Relaxed structures from a DFT study of these cases:
- the reaction O-H* + HfI4 → O-HfI3* + HI on amorphous HfO2 with 6.7 OH per nm²
- the reaction HfI4 → HfI3* + I* on amorphous HfO2 with 6.7 OH per nm²
- HfI4 adsorbed on amorphous HfO2 with 6.7 OH per nm²

They can include metastable forms and reference structures, such as a clean host or a free molecule. Learned potentials proposed many of the starting structures, and made any amorphous part.

A slab (H14Hf29I4O63), relaxed in r2SCAN+rVV10 with the first 49 atoms held:
110
Lattice="11.0452 0 0 -0.3012 10.8186 0 0 0 32.5" pbc="T T F"
H 3.936 6.808 6
O 4.146 7.474 6.655
H 0.503 1.544 7.021
H 2.618 3.776 7.006
O 1.034 0.885 7.479
O 1.971 3.436 7.627
H 6.892 8.544 7.691
O 1.544 9.102 7.87
O 9.528 8.735 8.066
Hf 3.057 7.979 8.209
H 4.377 10.627 8.22
O 2.018 6.307 8.3
O 4.565 9.685 8.312
O 6.901 8.256 8.61
Hf -0.088 9.996 8.558
O 10.165 4.413 8.75
Hf 2.333 1.742 8.914
O 4.261 1.958 8.916
Hf 1.026 4.792 8.981
H 6.879 6.044 8.958
O 9.872 0.572 9.287
O 6.962 5.309 9.578
O 7.57 2.533 9.751
Hf 8.725 8.243 9.782
O 1.72 0.124 9.932
Hf 5.617 9.168 10.042
O 1.548 3.061 10.13
Hf 8.717 4.309 10.109
O 3.958 7.954 10.117
Hf 5.618 2.347 10.356
O 9.403 6.454 10.39
O 10.53 9.066 10.431
O 5.564 0.263 10.567
Hf 8.797 1.012 10.78
O 7.66 9.826 10.836
O 0.983 5.385 10.872
O 5.046 4.194 10.951
O 6.887 7.56 10.973
O 9.74 2.813 11.216
Hf 6.206 5.764 11.69
O 1.466 8.172 11.661
Hf 0.732 10.249 11.7
Hf -0.152 6.857 11.828
Hf 0.517 3.438 11.92
O 7.726 4.499 11.956
O 4.279 2.08 12.061
O 6.846 1.814 12.203
Hf 3.387 7.977 12.179
O 5.192 9.052 12.168
O 9.952 0.17 12.261
O 0.976 1.477 12.333
O 4.177 6.117 12.329
Hf 5.162 0.305 12.646
O 10.3 5.039 12.587
O 2.8 10.182 12.554
Hf 4.015 4.004 12.754
O 9.4 8.111 12.808
Hf 7.383 8.69 12.765
O 2.083 3.863 13.164
O 6.774 6.852 13.478
O 6.694 10.451 13.518
Hf 7.476 3.113 13.603
O 5.765 4.242 13.59
O 0.45 9.911 13.728
O 0.406 6.867 13.902
Hf 10.781 1.064 13.983
O -0.083 3.153 14.219
O 3.028 8.122 14.245
O 8.85 1.725 14.286
O 4.429 0.192 14.536
Hf 10.241 5.151 14.572
O 8.28 4.715 14.727
H 5.767 4.859 14.844
Hf 10.16 8.608 14.767
Hf 2.254 10.105 14.762
O 7.888 8.733 14.902
O 6.521 1.86 15.038
O 3.205 5.216 14.98
O 1.561 1.236 15.056
Hf 7.908 0.141 15.178
Hf 1.844 3.324 15.163
O 3.884 2.895 15.3
Hf 7.455 6.607 15.372
Hf 1.927 6.821 15.371
O 9.611 10.518 15.371
O 9.478 6.839 15.558
O 0.766 5.051 15.806
O 5.852 5.306 15.779
O 0.993 8.626 15.851
Hf 4.915 1.376 16.111
Hf 4.173 4.707 16.725
O 3.116 10.728 16.682
O 6.59 0.053 16.813
H 6.205 8.492 16.801
O 6.374 7.552 16.953
O 3.005 6.477 17.144
O 2.396 3.595 17.241
H 2.709 10.535 17.532
O 5.165 2.93 17.557
H 1.719 4.101 17.708
H 6.451 10.462 17.679
H 3.186 7.048 17.908
H 6.017 3.114 17.976
I 8.38 5.043 18.172
O 5.062 5.543 18.533
Hf 6.472 7.051 19.019
I 8.449 9.074 19.122
H 5.016 4.951 19.298
I 4.34 8.869 19.449
I 6.547 6.175 21.62

A slab (H14Hf29I4O63), relaxed in r2SCAN+rVV10 with the first 49 atoms held:
110
Lattice="11.0452 0 0 -0.3012 10.8186 0 0 0 32.5" pbc="T T F"
H 3.936 6.808 6
O 4.146 7.474 6.655
H 0.503 1.544 7.021
H 2.618 3.776 7.006
O 1.034 0.885 7.479
O 1.971 3.436 7.627
H 6.892 8.544 7.691
O 1.544 9.102 7.87
O 9.528 8.735 8.066
Hf 3.057 7.979 8.209
H 4.377 10.627 8.22
O 2.018 6.307 8.3
O 4.565 9.685 8.312
O 6.901 8.256 8.61
Hf -0.088 9.996 8.558
O 10.165 4.413 8.75
Hf 2.333 1.742 8.914
O 4.261 1.958 8.916
Hf 1.026 4.792 8.981
H 6.879 6.044 8.958
O 9.872 0.572 9.287
O 6.962 5.309 9.578
O 7.57 2.533 9.751
Hf 8.725 8.243 9.782
O 1.72 0.124 9.932
Hf 5.617 9.168 10.042
O 1.548 3.061 10.13
Hf 8.717 4.309 10.109
O 3.958 7.954 10.117
Hf 5.618 2.347 10.356
O 9.403 6.454 10.39
O 10.53 9.066 10.431
O 5.564 0.263 10.567
Hf 8.797 1.012 10.78
O 7.66 9.826 10.836
O 0.983 5.385 10.872
O 5.046 4.194 10.951
O 6.887 7.56 10.973
O 9.74 2.813 11.216
Hf 6.206 5.764 11.69
O 1.466 8.172 11.661
Hf 0.732 10.249 11.7
Hf -0.152 6.857 11.828
Hf 0.517 3.438 11.92
O 7.726 4.499 11.956
O 4.279 2.08 12.061
O 6.846 1.814 12.203
Hf 3.387 7.977 12.179
O 5.192 9.052 12.168
O 9.954 0.174 12.254
O 0.983 1.478 12.329
O 4.174 6.115 12.331
O 2.792 10.172 12.549
Hf 5.185 0.309 12.645
O 10.283 5.039 12.573
Hf 4.019 4 12.756
O 9.402 8.107 12.808
Hf 7.382 8.669 12.774
O 2.083 3.873 13.16
O 6.777 6.845 13.497
O 6.701 10.439 13.528
Hf 7.462 3.124 13.615
O 5.76 4.263 13.608
O 0.444 9.901 13.723
O 0.406 6.86 13.895
Hf 10.767 1.066 13.966
O 10.951 3.154 14.195
O 3.022 8.108 14.249
O 8.837 1.733 14.303
O 4.415 0.153 14.52
Hf 10.211 5.148 14.552
Hf 2.241 10.087 14.746
O 8.266 4.698 14.813
Hf 10.148 8.609 14.77
H 5.752 4.908 14.881
O 7.908 8.733 14.902
O 6.485 1.852 14.991
O 3.173 5.206 14.997
O 1.553 1.232 15.057
Hf 1.815 3.315 15.147
Hf 7.906 0.135 15.192
O 3.871 2.906 15.285
O 9.616 10.53 15.321
Hf 1.9 6.817 15.361
Hf 7.442 6.658 15.457
O 9.484 6.827 15.55
O 0.722 5.044 15.808
O 5.813 5.342 15.821
O 0.988 8.616 15.854
Hf 4.896 1.346 16.075
Hf 4.134 4.652 16.705
H 5.61 8.423 16.723
O 3.124 10.665 16.68
O 6.543 0.106 16.786
O 6.265 7.748 16.932
O 3.027 6.477 17.132
O 2.33 3.576 17.223
O 5.064 2.853 17.529
H 2.636 10.584 17.505
O 7.882 6.102 17.589
H 6.261 10.433 17.626
H 1.659 4.102 17.674
H 8.721 5.695 17.822
H 3.082 6.934 17.977
H 5.541 2.925 18.361
I 9.074 9.371 18.388
Hf 7.066 7.472 18.865
I 4.965 5.418 19.511
I 5.182 9.409 19.743
I 8.362 6.531 21.104

A slab (H14Hf29I4O63), relaxed in r2SCAN+rVV10 with the first 49 atoms held:
110
Lattice="11.0452 0 0 -0.3012 10.8186 0 0 0 32.5" pbc="T T F"
H 3.936 6.808 6
O 4.146 7.474 6.655
H 0.503 1.544 7.021
H 2.618 3.776 7.006
O 1.034 0.885 7.479
O 1.971 3.436 7.627
H 6.892 8.544 7.691
O 1.544 9.102 7.87
O 9.528 8.735 8.066
Hf 3.057 7.979 8.209
H 4.377 10.627 8.22
O 2.018 6.307 8.3
O 4.565 9.685 8.312
O 6.901 8.256 8.61
Hf -0.088 9.996 8.558
O 10.165 4.413 8.75
Hf 2.333 1.742 8.914
O 4.261 1.958 8.916
Hf 1.026 4.792 8.981
H 6.879 6.044 8.958
O 9.872 0.572 9.287
O 6.962 5.309 9.578
O 7.57 2.533 9.751
Hf 8.725 8.243 9.782
O 1.72 0.124 9.932
Hf 5.617 9.168 10.042
O 1.548 3.061 10.13
Hf 8.717 4.309 10.109
O 3.958 7.954 10.117
Hf 5.618 2.347 10.356
O 9.403 6.454 10.39
O 10.53 9.066 10.431
O 5.564 0.263 10.567
Hf 8.797 1.012 10.78
O 7.66 9.826 10.836
O 0.983 5.385 10.872
O 5.046 4.194 10.951
O 6.887 7.56 10.973
O 9.74 2.813 11.216
Hf 6.206 5.764 11.69
O 1.466 8.172 11.661
Hf 0.732 10.249 11.7
Hf -0.152 6.857 11.828
Hf 0.517 3.438 11.92
O 7.726 4.499 11.956
O 4.279 2.08 12.061
O 6.846 1.814 12.203
Hf 3.387 7.977 12.179
O 5.192 9.052 12.168
O 9.99 0.167 12.229
O 0.998 1.489 12.342
O 4.173 6.119 12.334
Hf 5.179 0.301 12.647
O 10.29 5.043 12.588
O 2.799 10.188 12.559
Hf 4.024 3.982 12.783
O 9.397 8.107 12.832
Hf 7.378 8.691 12.775
O 2.073 3.94 13.161
O 6.776 6.858 13.447
O 6.711 10.448 13.549
Hf 7.474 3.139 13.578
O 5.784 4.303 13.589
O 0.451 9.901 13.728
O 0.407 6.86 13.909
Hf 10.78 1.061 13.969
O 8.844 1.731 14.197
O -0.076 3.153 14.206
O 3.011 8.117 14.249
O 4.465 0.099 14.543
Hf 10.263 5.14 14.574
O 8.29 4.732 14.774
H 5.711 5.022 14.821
Hf 10.159 8.602 14.775
Hf 2.25 10.095 14.76
O 6.51 1.888 14.989
O 3.205 5.252 15.042
O 7.87 8.681 14.953
O 1.554 1.233 15.057
O 3.882 2.873 15.076
Hf 1.854 3.32 15.14
Hf 7.899 0.23 15.209
Hf 7.512 6.611 15.334
O 9.584 10.504 15.307
Hf 1.915 6.82 15.377
O 9.525 6.816 15.62
O 5.807 5.473 15.748
O 0.768 5.036 15.821
O 0.986 8.638 15.862
Hf 4.868 1.417 16.016
O 3.084 10.788 16.685
Hf 4.187 4.793 16.789
O 6.536 0.098 16.876
O 2.439 3.579 17.2
O 2.932 6.517 17.22
O 5.088 2.95 17.447
O 7.161 6.823 17.423
H 2.828 0.006 17.468
H 1.724 4.053 17.643
I 9.044 2.083 17.702
H 6.378 6.32 17.896
H 3.144 7.173 17.893
H 7.648 7.393 18.043
H 5.574 3.004 18.283
O 5.211 5.56 18.396
Hf 7.208 0.055 18.677
I 9.077 9.191 18.993
H 4.874 6.124 19.097
I 4.966 9.008 19.496
I 6.336 1.847 20.577

A slab (H14Hf29I4O63), relaxed in r2SCAN+rVV10 with the first 49 atoms held:
110
Lattice="11.0452 0 0 -0.3012 10.8186 0 0 0 32.5" pbc="T T F"
H 3.936 6.808 6
O 4.146 7.474 6.655
H 0.503 1.544 7.021
H 2.618 3.776 7.006
O 1.034 0.885 7.479
O 1.971 3.436 7.627
H 6.892 8.544 7.691
O 1.544 9.102 7.87
O 9.528 8.735 8.066
Hf 3.057 7.979 8.209
H 4.377 10.627 8.22
O 2.018 6.307 8.3
O 4.565 9.685 8.312
O 6.901 8.256 8.61
Hf -0.088 9.996 8.558
O 10.165 4.413 8.75
Hf 2.333 1.742 8.914
O 4.261 1.958 8.916
Hf 1.026 4.792 8.981
H 6.879 6.044 8.958
O 9.872 0.572 9.287
O 6.962 5.309 9.578
O 7.57 2.533 9.751
Hf 8.725 8.243 9.782
O 1.72 0.124 9.932
Hf 5.617 9.168 10.042
O 1.548 3.061 10.13
Hf 8.717 4.309 10.109
O 3.958 7.954 10.117
Hf 5.618 2.347 10.356
O 9.403 6.454 10.39
O 10.53 9.066 10.431
O 5.564 0.263 10.567
Hf 8.797 1.012 10.78
O 7.66 9.826 10.836
O 0.983 5.385 10.872
O 5.046 4.194 10.951
O 6.887 7.56 10.973
O 9.74 2.813 11.216
Hf 6.206 5.764 11.69
O 1.466 8.172 11.661
Hf 0.732 10.249 11.7
Hf -0.152 6.857 11.828
Hf 0.517 3.438 11.92
O 7.726 4.499 11.956
O 4.279 2.08 12.061
O 6.846 1.814 12.203
Hf 3.387 7.977 12.179
O 5.192 9.052 12.168
O 9.954 0.153 12.254
O 0.967 1.47 12.332
O 4.176 6.11 12.327
O 10.298 5.029 12.604
O 2.809 10.163 12.557
Hf 5.182 0.309 12.651
Hf 4.002 4.016 12.727
Hf 7.388 8.707 12.749
O 9.413 8.09 12.774
O 2.093 3.776 13.188
O 6.767 6.876 13.473
O 6.693 10.46 13.513
Hf 7.459 3.119 13.62
O 5.712 4.201 13.657
O 0.451 9.889 13.716
O 0.409 6.849 13.901
Hf 10.775 1.059 13.987
O 8.846 1.73 14.229
O 3.024 8.079 14.234
O -0.088 3.146 14.259
O 4.388 0.246 14.533
Hf 10.194 5.135 14.593
Hf 10.162 8.59 14.732
Hf 2.247 10.072 14.724
O 8.238 4.687 14.816
O 7.965 8.769 14.819
H 5.722 5.036 14.876
O 3.183 5.104 14.984
O 1.558 1.206 15.069
O 6.542 1.835 15.11
Hf 7.932 0.143 15.187
Hf 1.818 3.297 15.214
Hf 1.922 6.79 15.366
Hf 7.414 6.754 15.41
O 9.649 10.51 15.368
O 3.84 2.77 15.614
O 9.463 6.844 15.576
O 0.738 5.061 15.819
O 5.767 5.514 15.785
O 0.99 8.565 15.852
Hf 4.937 1.145 16.225
H 6.53 3.063 16.389
O 6.134 10.49 16.538
O 3.092 10.48 16.642
Hf 4.187 4.564 16.684
O 6.502 7.922 16.809
H 6.138 9.509 16.759
O 5.876 3.148 17.12
O 3.107 6.431 17.134
O 2.325 3.667 17.306
H 2.567 10.434 17.445
H 6.134 7.486 17.582
H 1.67 4.232 17.731
H 3.202 7.011 17.893
I 8.717 1.69 18.224
I 8.311 5.589 18.517
O 4.94 4.712 18.742
Hf 6.604 3.438 19.059
I 4.697 1.19 19.3
H 4.532 5.128 19.507
I 6.636 3.655 21.778

A slab (H14Hf29I4O63), relaxed in r2SCAN+rVV10 with the first 49 atoms held:
110
Lattice="11.0452 0 0 -0.3012 10.8186 0 0 0 32.5" pbc="T T F"
H 3.936 6.808 6
O 4.146 7.474 6.655
H 0.503 1.544 7.021
H 2.618 3.776 7.006
O 1.034 0.885 7.479
O 1.971 3.436 7.627
H 6.892 8.544 7.691
O 1.544 9.102 7.87
O 9.528 8.735 8.066
Hf 3.057 7.979 8.209
H 4.377 10.627 8.22
O 2.018 6.307 8.3
O 4.565 9.685 8.312
O 6.901 8.256 8.61
Hf -0.088 9.996 8.558
O 10.165 4.413 8.75
Hf 2.333 1.742 8.914
O 4.261 1.958 8.916
Hf 1.026 4.792 8.981
H 6.879 6.044 8.958
O 9.872 0.572 9.287
O 6.962 5.309 9.578
O 7.57 2.533 9.751
Hf 8.725 8.243 9.782
O 1.72 0.124 9.932
Hf 5.617 9.168 10.042
O 1.548 3.061 10.13
Hf 8.717 4.309 10.109
O 3.958 7.954 10.117
Hf 5.618 2.347 10.356
O 9.403 6.454 10.39
O 10.53 9.066 10.431
O 5.564 0.263 10.567
Hf 8.797 1.012 10.78
O 7.66 9.826 10.836
O 0.983 5.385 10.872
O 5.046 4.194 10.951
O 6.887 7.56 10.973
O 9.74 2.813 11.216
Hf 6.206 5.764 11.69
O 1.466 8.172 11.661
Hf 0.732 10.249 11.7
Hf -0.152 6.857 11.828
Hf 0.517 3.438 11.92
O 7.726 4.499 11.956
O 4.279 2.08 12.061
O 6.846 1.814 12.203
Hf 3.387 7.977 12.179
O 5.192 9.052 12.168
O 9.956 0.162 12.256
O 0.961 1.479 12.314
O 4.158 6.109 12.336
Hf 5.165 0.3 12.641
O 10.292 5.048 12.6
O 2.813 10.175 12.553
Hf 4 3.996 12.715
O 9.427 8.088 12.789
Hf 7.38 8.694 12.763
O 2.093 3.798 13.2
O 6.741 6.879 13.48
O 6.681 10.46 13.515
Hf 7.456 3.122 13.625
O 5.713 4.209 13.612
O 0.458 9.919 13.706
Hf 10.78 1.074 13.978
O 0.445 6.804 13.959
O 8.851 1.731 14.207
O -0.059 3.188 14.222
O 3.065 8.117 14.253
O 4.428 0.253 14.531
Hf 10.182 5.138 14.59
O 8.258 4.725 14.72
Hf 10.164 8.603 14.735
Hf 2.258 10.158 14.74
O 7.943 8.765 14.832
H 5.742 4.894 14.875
O 1.646 1.233 14.959
O 6.577 1.896 15.148
O 3.002 5.143 15.114
Hf 7.922 0.151 15.16
Hf 1.84 3.3 15.216
O 9.627 10.503 15.322
Hf 7.408 6.723 15.429
Hf 1.974 6.925 15.399
O 3.843 2.86 15.492
O 9.462 6.855 15.561
O 5.82 5.35 15.79
O 1.01 8.703 15.815
O 0.57 5.006 16.105
Hf 4.963 1.312 16.162
O 3.118 10.681 16.702
O 6.23 10.661 16.69
Hf 4.222 4.711 16.835
O 6.499 7.788 16.857
H 6.154 9.711 16.939
O 3.176 6.604 17.071
I 10.57 1.917 17.519
O 2.238 3.794 17.461
H 6.012 7.302 17.539
H 2.574 10.571 17.488
O 4.969 2.803 17.703
H 3.231 7.004 17.946
H 2.472 3.098 18.095
Hf 0.281 4.641 18.118
I 8.469 4.968 18.254
H 5.556 2.865 18.463
O 4.913 5.503 18.521
I 0.44 7.299 18.89
H 5.516 5.178 19.192
I 1.204 3.774 20.597

A slab (H14Hf29I4O63), relaxed in r2SCAN+rVV10 with the first 49 atoms held:
110
Lattice="11.0452 0 0 -0.3012 10.8186 0 0 0 32.5" pbc="T T F"
H 3.936 6.808 6
O 4.146 7.474 6.655
H 0.503 1.544 7.021
H 2.618 3.776 7.006
O 1.034 0.885 7.479
O 1.971 3.436 7.627
H 6.892 8.544 7.691
O 1.544 9.102 7.87
O 9.528 8.735 8.066
Hf 3.057 7.979 8.209
H 4.377 10.627 8.22
O 2.018 6.307 8.3
O 4.565 9.685 8.312
O 6.901 8.256 8.61
Hf -0.088 9.996 8.558
O 10.165 4.413 8.75
Hf 2.333 1.742 8.914
O 4.261 1.958 8.916
Hf 1.026 4.792 8.981
H 6.879 6.044 8.958
O 9.872 0.572 9.287
O 6.962 5.309 9.578
O 7.57 2.533 9.751
Hf 8.725 8.243 9.782
O 1.72 0.124 9.932
Hf 5.617 9.168 10.042
O 1.548 3.061 10.13
Hf 8.717 4.309 10.109
O 3.958 7.954 10.117
Hf 5.618 2.347 10.356
O 9.403 6.454 10.39
O 10.53 9.066 10.431
O 5.564 0.263 10.567
Hf 8.797 1.012 10.78
O 7.66 9.826 10.836
O 0.983 5.385 10.872
O 5.046 4.194 10.951
O 6.887 7.56 10.973
O 9.74 2.813 11.216
Hf 6.206 5.764 11.69
O 1.466 8.172 11.661
Hf 0.732 10.249 11.7
Hf -0.152 6.857 11.828
Hf 0.517 3.438 11.92
O 7.726 4.499 11.956
O 4.279 2.08 12.061
O 6.846 1.814 12.203
Hf 3.387 7.977 12.179
O 5.192 9.052 12.168
O 9.953 0.17 12.261
O 0.977 1.478 12.333
O 4.178 6.118 12.33
Hf 5.163 0.305 12.646
O 10.3 5.04 12.588
O 2.8 10.183 12.553
Hf 4.016 4.002 12.757
O 9.4 8.112 12.809
Hf 7.384 8.69 12.765
O 2.082 3.869 13.164
O 6.774 6.853 13.478
O 6.695 10.451 13.518
Hf 7.477 3.114 13.601
O 5.768 4.245 13.589
O 0.45 9.912 13.729
O 0.406 6.868 13.903
Hf 10.78 1.064 13.983
O -0.084 3.153 14.217
O 3.027 8.124 14.245
O 8.85 1.725 14.286
O 4.431 0.188 14.536
Hf 10.242 5.152 14.572
O 8.281 4.716 14.727
H 5.77 4.858 14.842
Hf 10.159 8.609 14.768
Hf 2.253 10.105 14.762
O 7.888 8.733 14.903
O 6.52 1.862 15.036
O 3.207 5.223 14.981
O 1.56 1.238 15.056
Hf 7.907 0.142 15.179
Hf 1.844 3.323 15.16
O 3.885 2.898 15.281
Hf 7.456 6.607 15.371
Hf 1.925 6.823 15.371
O 9.61 10.519 15.372
O 9.478 6.839 15.559
O 0.767 5.049 15.806
O 5.854 5.305 15.777
O 0.993 8.628 15.852
Hf 4.911 1.381 16.105
Hf 4.173 4.715 16.723
O 3.111 10.736 16.681
O 6.585 0.058 16.811
H 6.205 8.49 16.797
O 6.375 7.55 16.951
O 3.003 6.48 17.147
O 2.403 3.59 17.236
H 2.689 10.561 17.528
O 5.163 2.936 17.55
H 1.726 4.091 17.707
H 6.433 10.463 17.677
H 3.183 7.052 17.911
H 6.021 3.121 17.959
I 8.379 5.036 18.17
O 5.064 5.549 18.532
Hf 6.477 7.054 19.019
I 8.462 9.068 19.111
H 5.026 4.953 19.293
I 4.355 8.882 19.443
I 6.549 6.179 21.62

A slab (H13Hf29I3O63), relaxed in r2SCAN+rVV10 with the first 49 atoms held:
108
Lattice="11.0452 0 0 -0.3012 10.8186 0 0 0 32.5" pbc="T T F"
H 3.936 6.808 6
O 4.146 7.474 6.655
H 0.503 1.544 7.021
H 2.618 3.776 7.006
O 1.034 0.885 7.479
O 1.971 3.436 7.627
H 6.892 8.544 7.691
O 1.544 9.102 7.87
O 9.528 8.735 8.066
Hf 3.057 7.979 8.209
H 4.377 10.627 8.22
O 2.018 6.307 8.3
O 4.565 9.685 8.312
O 6.901 8.256 8.61
Hf -0.088 9.996 8.558
O 10.165 4.413 8.75
Hf 2.333 1.742 8.914
O 4.261 1.958 8.916
Hf 1.026 4.792 8.981
H 6.879 6.044 8.958
O 9.872 0.572 9.287
O 6.962 5.309 9.578
O 7.57 2.533 9.751
Hf 8.725 8.243 9.782
O 1.72 0.124 9.932
Hf 5.617 9.168 10.042
O 1.548 3.061 10.13
Hf 8.717 4.309 10.109
O 3.958 7.954 10.117
Hf 5.618 2.347 10.356
O 9.403 6.454 10.39
O 10.53 9.066 10.431
O 5.564 0.263 10.567
Hf 8.797 1.012 10.78
O 7.66 9.826 10.836
O 0.983 5.385 10.872
O 5.046 4.194 10.951
O 6.887 7.56 10.973
O 9.74 2.813 11.216
Hf 6.206 5.764 11.69
O 1.466 8.172 11.661
Hf 0.732 10.249 11.7
Hf -0.152 6.857 11.828
Hf 0.517 3.438 11.92
O 7.726 4.499 11.956
O 4.279 2.08 12.061
O 6.846 1.814 12.203
Hf 3.387 7.977 12.179
O 5.192 9.052 12.168
O 9.953 0.171 12.262
O 0.983 1.479 12.333
O 4.184 6.12 12.337
Hf 5.152 0.301 12.644
O 10.289 5.04 12.582
O 2.801 10.185 12.552
Hf 7.392 8.702 12.75
Hf 4.026 3.995 12.777
O 9.402 8.115 12.798
O 2.084 3.906 13.158
O 6.788 6.856 13.467
O 6.702 10.459 13.497
Hf 7.472 3.124 13.597
O 5.778 4.266 13.602
O 0.45 9.912 13.726
O 0.39 6.867 13.905
Hf 10.786 1.068 13.983
O -0.074 3.155 14.199
O 3.014 8.117 14.244
O 8.857 1.744 14.281
O 4.452 0.133 14.546
Hf 10.232 5.151 14.566
O 8.27 4.724 14.764
Hf 10.161 8.611 14.76
Hf 2.252 10.088 14.771
H 5.758 4.893 14.897
O 7.898 8.743 14.885
O 6.524 1.86 15.03
O 3.214 5.233 15.027
O 1.559 1.233 15.059
Hf 1.856 3.325 15.15
Hf 7.906 0.159 15.153
O 3.884 2.862 15.197
Hf 7.441 6.63 15.343
Hf 1.915 6.803 15.373
O 9.607 10.524 15.371
O 9.462 6.842 15.562
O 0.748 5.034 15.799
O 5.85 5.347 15.815
O 0.981 8.63 15.848
Hf 4.895 1.389 16.076
H 6.225 8.737 16.635
O 3.117 10.723 16.694
Hf 4.161 4.748 16.822
O 6.203 7.77 16.773
O 6.278 10.792 16.774
O 2.395 3.564 17.219
O 2.848 6.454 17.199
O 5.094 2.907 17.545
H 2.644 10.622 17.526
H 1.711 4.062 17.683
H 6.53 10.534 17.684
H 2.93 6.982 18.009
H 5.744 3.052 18.24
O 5.014 5.625 18.431
I 8.341 5.447 18.472
Hf 6.086 7.155 18.682
I 7.86 9.303 19.523
I 3.948 8.575 19.815

A slab (H13Hf29I3O63), relaxed in r2SCAN+rVV10 with the first 49 atoms held:
108
Lattice="11.0452 0 0 -0.3012 10.8186 0 0 0 32.5" pbc="T T F"
H 3.936 6.808 6
O 4.146 7.474 6.655
H 0.503 1.544 7.021
H 2.618 3.776 7.006
O 1.034 0.885 7.479
O 1.971 3.436 7.627
H 6.892 8.544 7.691
O 1.544 9.102 7.87
O 9.528 8.735 8.066
Hf 3.057 7.979 8.209
H 4.377 10.627 8.22
O 2.018 6.307 8.3
O 4.565 9.685 8.312
O 6.901 8.256 8.61
Hf -0.088 9.996 8.558
O 10.165 4.413 8.75
Hf 2.333 1.742 8.914
O 4.261 1.958 8.916
Hf 1.026 4.792 8.981
H 6.879 6.044 8.958
O 9.872 0.572 9.287
O 6.962 5.309 9.578
O 7.57 2.533 9.751
Hf 8.725 8.243 9.782
O 1.72 0.124 9.932
Hf 5.617 9.168 10.042
O 1.548 3.061 10.13
Hf 8.717 4.309 10.109
O 3.958 7.954 10.117
Hf 5.618 2.347 10.356
O 9.403 6.454 10.39
O 10.53 9.066 10.431
O 5.564 0.263 10.567
Hf 8.797 1.012 10.78
O 7.66 9.826 10.836
O 0.983 5.385 10.872
O 5.046 4.194 10.951
O 6.887 7.56 10.973
O 9.74 2.813 11.216
Hf 6.206 5.764 11.69
O 1.466 8.172 11.661
Hf 0.732 10.249 11.7
Hf -0.152 6.857 11.828
Hf 0.517 3.438 11.92
O 7.726 4.499 11.956
O 4.279 2.08 12.061
O 6.846 1.814 12.203
Hf 3.387 7.977 12.179
O 5.192 9.052 12.168
O 9.947 0.17 12.266
O 0.975 1.476 12.338
O 4.178 6.117 12.333
O 2.793 10.181 12.548
Hf 5.161 0.304 12.642
O 10.298 5.039 12.586
Hf 4.026 4 12.775
O 9.402 8.106 12.814
Hf 7.384 8.689 12.76
O 2.085 3.884 13.157
O 6.777 6.86 13.467
O 6.702 10.451 13.505
Hf 7.465 3.124 13.599
O 5.774 4.276 13.614
O 0.445 9.909 13.728
O 0.413 6.86 13.902
Hf 10.777 1.062 13.986
O -0.077 3.152 14.21
O 3.021 8.117 14.245
O 8.85 1.737 14.294
O 4.436 0.139 14.531
Hf 10.256 5.146 14.571
O 8.283 4.734 14.731
Hf 10.168 8.605 14.763
Hf 2.249 10.091 14.762
H 5.723 4.989 14.885
O 7.882 8.72 14.907
O 6.513 1.86 15.008
O 3.204 5.219 15.007
O 1.557 1.228 15.061
Hf 7.892 0.154 15.165
O 3.886 2.883 15.232
Hf 1.852 3.321 15.151
Hf 7.5 6.603 15.349
Hf 1.934 6.805 15.377
O 9.597 10.51 15.378
O 9.512 6.83 15.583
O 0.769 5.041 15.808
O 5.819 5.438 15.807
O 0.987 8.627 15.852
Hf 4.902 1.371 16.073
O 3.115 10.719 16.688
O 6.578 0.081 16.794
Hf 4.162 4.689 16.789
O 2.378 3.565 17.225
O 2.968 6.475 17.176
H 6.714 8.348 17.222
O 7.022 7.434 17.26
O 5.1 2.871 17.529
H 2.617 10.655 17.508
H 6.099 10.318 17.558
H 1.697 4.062 17.694
H 3.149 7.011 17.957
H 5.743 3.01 18.232
I 8.469 4.616 18.244
O 4.978 5.395 18.523
Hf 6.429 6.424 19.027
I 5.014 8.92 19.378
I 6.88 6.171 21.706
